Relaxed structures from a DFT study of NHNH adsorbed on Rh(111) precovered with 11.9 F per nm²

They can include metastable forms and reference structures, such as a clean host or a free molecule. Learned potentials proposed many of the starting structures, and made any amorphous part.

A slab (F12H2N2Rh64), relaxed in rev-vdW-DF2 with the first 32 atoms held:
80
Lattice="10.7803 0 0 -5.3901 9.336 0 0 0 22.5" pbc="T T F"
Rh 0 1.556 6
Rh 2.695 1.556 6
Rh 5.39 1.556 6
Rh 8.085 1.556 6
Rh -1.347 3.89 6
Rh 1.347 3.89 6
Rh 4.043 3.89 6
Rh 6.738 3.89 6
Rh -2.695 6.224 6
Rh 0 6.224 6
Rh 2.695 6.224 6
Rh 5.39 6.224 6
Rh -4.043 8.558 6
Rh -1.348 8.558 6
Rh 1.348 8.558 6
Rh 4.043 8.558 6
Rh 1.347 0.778 8.2
Rh 4.043 0.778 8.2
Rh 6.738 0.778 8.2
Rh 9.433 0.778 8.2
Rh 0 3.112 8.2
Rh 2.695 3.112 8.2
Rh 5.39 3.112 8.2
Rh 8.085 3.112 8.2
Rh -1.347 5.446 8.2
Rh 1.347 5.446 8.2
Rh 4.043 5.446 8.2
Rh 6.738 5.446 8.2
Rh -2.695 7.78 8.2
Rh 0 7.78 8.2
Rh 2.695 7.78 8.2
Rh 5.39 7.78 8.2
Rh 2.687 0.001 10.339
Rh -1.351 2.338 10.413
Rh 1.357 2.334 10.4
Rh 4.036 2.329 10.411
Rh 6.721 2.325 10.395
Rh -2.708 4.692 10.38
Rh 0.014 4.698 10.383
Rh 2.706 4.675 10.394
Rh 5.377 4.676 10.398
Rh -4.043 7.008 10.423
Rh -1.352 7.02 10.364
Rh 1.354 7.006 10.394
Rh 4.047 6.999 10.396
Rh -0.021 9.326 10.36
Rh 2.677 9.319 10.393
Rh 5.395 9.322 10.401
Rh -0.04 1.603 12.548
Rh 2.685 1.598 12.533
Rh 5.402 1.584 12.521
Rh 8.116 1.58 12.547
Rh -1.336 3.901 12.505
Rh 1.35 3.907 12.526
Rh 4.05 3.89 12.544
Rh 6.734 3.887 12.525
Rh -2.712 6.182 12.541
Rh 0.049 6.227 12.525
Rh -4.085 8.542 12.546
Rh 1.362 8.511 12.525
Rh 4.031 8.546 12.529
Rh -1.358 8.561 12.499
Rh 5.38 6.216 12.556
Rh 2.715 6.211 12.669
F 1.255 0.813 14.071
F 6.807 0.822 14.076
F 4.054 0.885 14.074
F -1.494 5.256 14.106
F -2.754 7.734 14.073
F 9.435 2.118 14.168
F 0.341 7.539 14.192
F 6.85 3.759 14.416
F 1.189 3.871 14.441
F 3.917 8.698 14.442
F 3.984 3.758 14.488
F 5.481 6.284 14.459
N 2.786 6.02 14.693
H 3.152 5.041 14.925
H 2.252 7.718 15.347
N 2.546 6.757 15.623

A slab (F12H2N2Rh64), relaxed in rev-vdW-DF2 with the first 32 atoms held:
80
Lattice="10.7803 0 0 -5.3901 9.336 0 0 0 22.5" pbc="T T F"
Rh 0 1.556 6
Rh 2.695 1.556 6
Rh 5.39 1.556 6
Rh 8.085 1.556 6
Rh -1.347 3.89 6
Rh 1.347 3.89 6
Rh 4.043 3.89 6
Rh 6.738 3.89 6
Rh -2.695 6.224 6
Rh 0 6.224 6
Rh 2.695 6.224 6
Rh 5.39 6.224 6
Rh -4.043 8.558 6
Rh -1.348 8.558 6
Rh 1.348 8.558 6
Rh 4.043 8.558 6
Rh 1.347 0.778 8.2
Rh 4.043 0.778 8.2
Rh 6.738 0.778 8.2
Rh 9.433 0.778 8.2
Rh 0 3.112 8.2
Rh 2.695 3.112 8.2
Rh 5.39 3.112 8.2
Rh 8.085 3.112 8.2
Rh -1.347 5.446 8.2
Rh 1.347 5.446 8.2
Rh 4.043 5.446 8.2
Rh 6.738 5.446 8.2
Rh -2.695 7.78 8.2
Rh 0 7.78 8.2
Rh 2.695 7.78 8.2
Rh 5.39 7.78 8.2
Rh 2.692 0.005 10.339
Rh 1.364 2.333 10.399
Rh 4.039 2.331 10.423
Rh 6.708 2.337 10.376
Rh 9.426 2.334 10.411
Rh -2.693 4.685 10.399
Rh 0.005 4.69 10.397
Rh 2.702 4.668 10.394
Rh 5.379 4.679 10.401
Rh -4.041 7.008 10.417
Rh -1.347 7.024 10.363
Rh 1.345 6.991 10.381
Rh 4.043 6.989 10.394
Rh -5.384 9.329 10.399
Rh -0.019 9.331 10.367
Rh 2.677 9.307 10.376
Rh 8.067 1.532 12.494
Rh 2.691 1.599 12.544
Rh 5.429 1.594 12.549
Rh 1.346 3.894 12.524
Rh 6.737 3.9 12.527
Rh -2.711 6.197 12.523
Rh 0.058 6.24 12.536
Rh -4.085 8.549 12.532
Rh 1.376 8.511 12.51
Rh -1.349 8.565 12.505
Rh 4.029 8.553 12.526
Rh -0.07 1.566 12.551
Rh -1.358 3.841 12.554
Rh 4.047 3.903 12.553
Rh 5.381 6.223 12.555
Rh 2.723 6.213 12.666
F 1.275 0.831 14.07
F 4.06 0.865 14.074
F 6.854 1.104 14.132
F -1.347 5.377 14.063
F -2.744 7.737 14.066
F -1.06 2.504 14.185
F 0.426 7.651 14.185
F 6.908 3.9 14.418
F 4.018 3.765 14.459
F 1.251 3.922 14.492
F 5.507 6.382 14.457
F 4.001 8.779 14.482
N 2.62 6.017 14.7
H 2.072 5.093 14.892
H 3.565 7.572 15.311
N 3.037 6.679 15.608

A slab (F12H2N2Rh64), relaxed in rev-vdW-DF2 with the first 32 atoms held:
80
Lattice="10.7803 0 0 -5.3901 9.336 0 0 0 22.5" pbc="T T F"
Rh 0 1.556 6
Rh 2.695 1.556 6
Rh 5.39 1.556 6
Rh 8.085 1.556 6
Rh -1.347 3.89 6
Rh 1.347 3.89 6
Rh 4.043 3.89 6
Rh 6.738 3.89 6
Rh -2.695 6.224 6
Rh 0 6.224 6
Rh 2.695 6.224 6
Rh 5.39 6.224 6
Rh -4.043 8.558 6
Rh -1.348 8.558 6
Rh 1.348 8.558 6
Rh 4.043 8.558 6
Rh 1.347 0.778 8.2
Rh 4.043 0.778 8.2
Rh 6.738 0.778 8.2
Rh 9.433 0.778 8.2
Rh 0 3.112 8.2
Rh 2.695 3.112 8.2
Rh 5.39 3.112 8.2
Rh 8.085 3.112 8.2
Rh -1.347 5.446 8.2
Rh 1.347 5.446 8.2
Rh 4.043 5.446 8.2
Rh 6.738 5.446 8.2
Rh -2.695 7.78 8.2
Rh 0 7.78 8.2
Rh 2.695 7.78 8.2
Rh 5.39 7.78 8.2
Rh 9.427 2.334 10.34
Rh 5.377 0.009 10.385
Rh 8.082 0.018 10.364
Rh 10.773 0.005 10.422
Rh 1.333 2.32 10.396
Rh 4.055 2.317 10.401
Rh 6.746 2.325 10.365
Rh -0.01 4.663 10.4
Rh 2.696 4.67 10.413
Rh 5.402 4.659 10.398
Rh 8.085 4.666 10.415
Rh -4.029 7.009 10.403
Rh -1.36 7.007 10.391
Rh 1.333 7.032 10.373
Rh 4.06 7.025 10.374
Rh -2.704 9.332 10.395
Rh 0.025 1.544 12.532
Rh 2.693 1.547 12.527
Rh 8.079 1.553 12.507
Rh -1.338 3.929 12.527
Rh 4.006 3.921 12.549
Rh 6.722 3.923 12.528
Rh 0.009 6.23 12.522
Rh 2.687 6.249 12.492
Rh 5.399 6.222 12.527
Rh 4.055 8.511 12.544
Rh 1.296 8.552 12.505
Rh 5.361 1.493 12.553
Rh 1.39 3.945 12.555
Rh -2.692 6.232 12.552
Rh -4.038 8.556 12.557
Rh -1.379 8.545 12.665
F 9.468 0.744 14.071
F 5.306 3.119 14.069
F 0.069 3.179 14.067
F 8.059 3.201 14.069
F 2.881 7.538 14.123
F 6.392 0.473 14.185
F 2.702 4.374 14.179
F 5.276 6.07 14.416
F 2.663 1.688 14.48
F -2.647 6.082 14.457
F 0.16 6.243 14.489
F -4.193 8.657 14.459
N -1.273 8.321 14.7
H -0.695 7.422 14.892
H 3.113 0.494 15.319
N -1.715 8.958 15.615

A slab (F12H2N2Rh64), relaxed in rev-vdW-DF2 with the first 32 atoms held:
80
Lattice="10.7803 0 0 -5.3901 9.336 0 0 0 22.5" pbc="T T F"
Rh 0 1.556 6
Rh 2.695 1.556 6
Rh 5.39 1.556 6
Rh 8.085 1.556 6
Rh -1.347 3.89 6
Rh 1.347 3.89 6
Rh 4.043 3.89 6
Rh 6.738 3.89 6
Rh -2.695 6.224 6
Rh 0 6.224 6
Rh 2.695 6.224 6
Rh 5.39 6.224 6
Rh -4.043 8.558 6
Rh -1.348 8.558 6
Rh 1.348 8.558 6
Rh 4.043 8.558 6
Rh 1.347 0.778 8.2
Rh 4.043 0.778 8.2
Rh 6.738 0.778 8.2
Rh 9.433 0.778 8.2
Rh 0 3.112 8.2
Rh 2.695 3.112 8.2
Rh 5.39 3.112 8.2
Rh 8.085 3.112 8.2
Rh -1.347 5.446 8.2
Rh 1.347 5.446 8.2
Rh 4.043 5.446 8.2
Rh 6.738 5.446 8.2
Rh -2.695 7.78 8.2
Rh 0 7.78 8.2
Rh 2.695 7.78 8.2
Rh 5.39 7.78 8.2
Rh 2.663 0.004 10.375
Rh 5.388 0.004 10.405
Rh 8.099 0.002 10.392
Rh 10.766 0.002 10.417
Rh -1.346 2.337 10.4
Rh 1.333 2.342 10.403
Rh 4.039 2.351 10.394
Rh 6.739 2.356 10.389
Rh -0.002 4.655 10.403
Rh 2.689 4.67 10.406
Rh 5.387 4.685 10.362
Rh 8.079 4.659 10.413
Rh -1.363 6.976 10.376
Rh 1.356 6.996 10.397
Rh 4.044 7.004 10.352
Rh 6.72 6.997 10.36
Rh 5.375 1.513 12.52
Rh 2.699 1.557 12.525
Rh -1.34 3.888 12.547
Rh 4.017 3.866 12.523
Rh 6.767 3.869 12.543
Rh -2.661 6.212 12.531
Rh 0.002 6.224 12.53
Rh 2.657 6.212 12.532
Rh 5.385 6.23 12.504
Rh -4.025 8.599 12.529
Rh -1.351 8.556 12.486
Rh 1.29 8.572 12.516
Rh 4.026 8.605 12.546
Rh -0.005 1.566 12.558
Rh 1.34 3.884 12.557
Rh 8.093 1.567 12.664
F 5.456 2.991 14.1
F 6.964 5.35 14.115
F 3.935 5.375 14.077
F -2.537 7.913 14.089
F 2.659 7.904 14.099
F 5.426 7.91 14.082
F 5.689 0.111 14.267
F 2.889 1.481 14.414
F 1.473 3.969 14.441
F 0.017 6.448 14.417
F 0.01 1.457 14.47
F -1.364 3.978 14.476
N 7.861 1.431 14.683
H 7.014 0.821 14.882
H 9.241 2.537 15.372
N 8.447 1.889 15.639
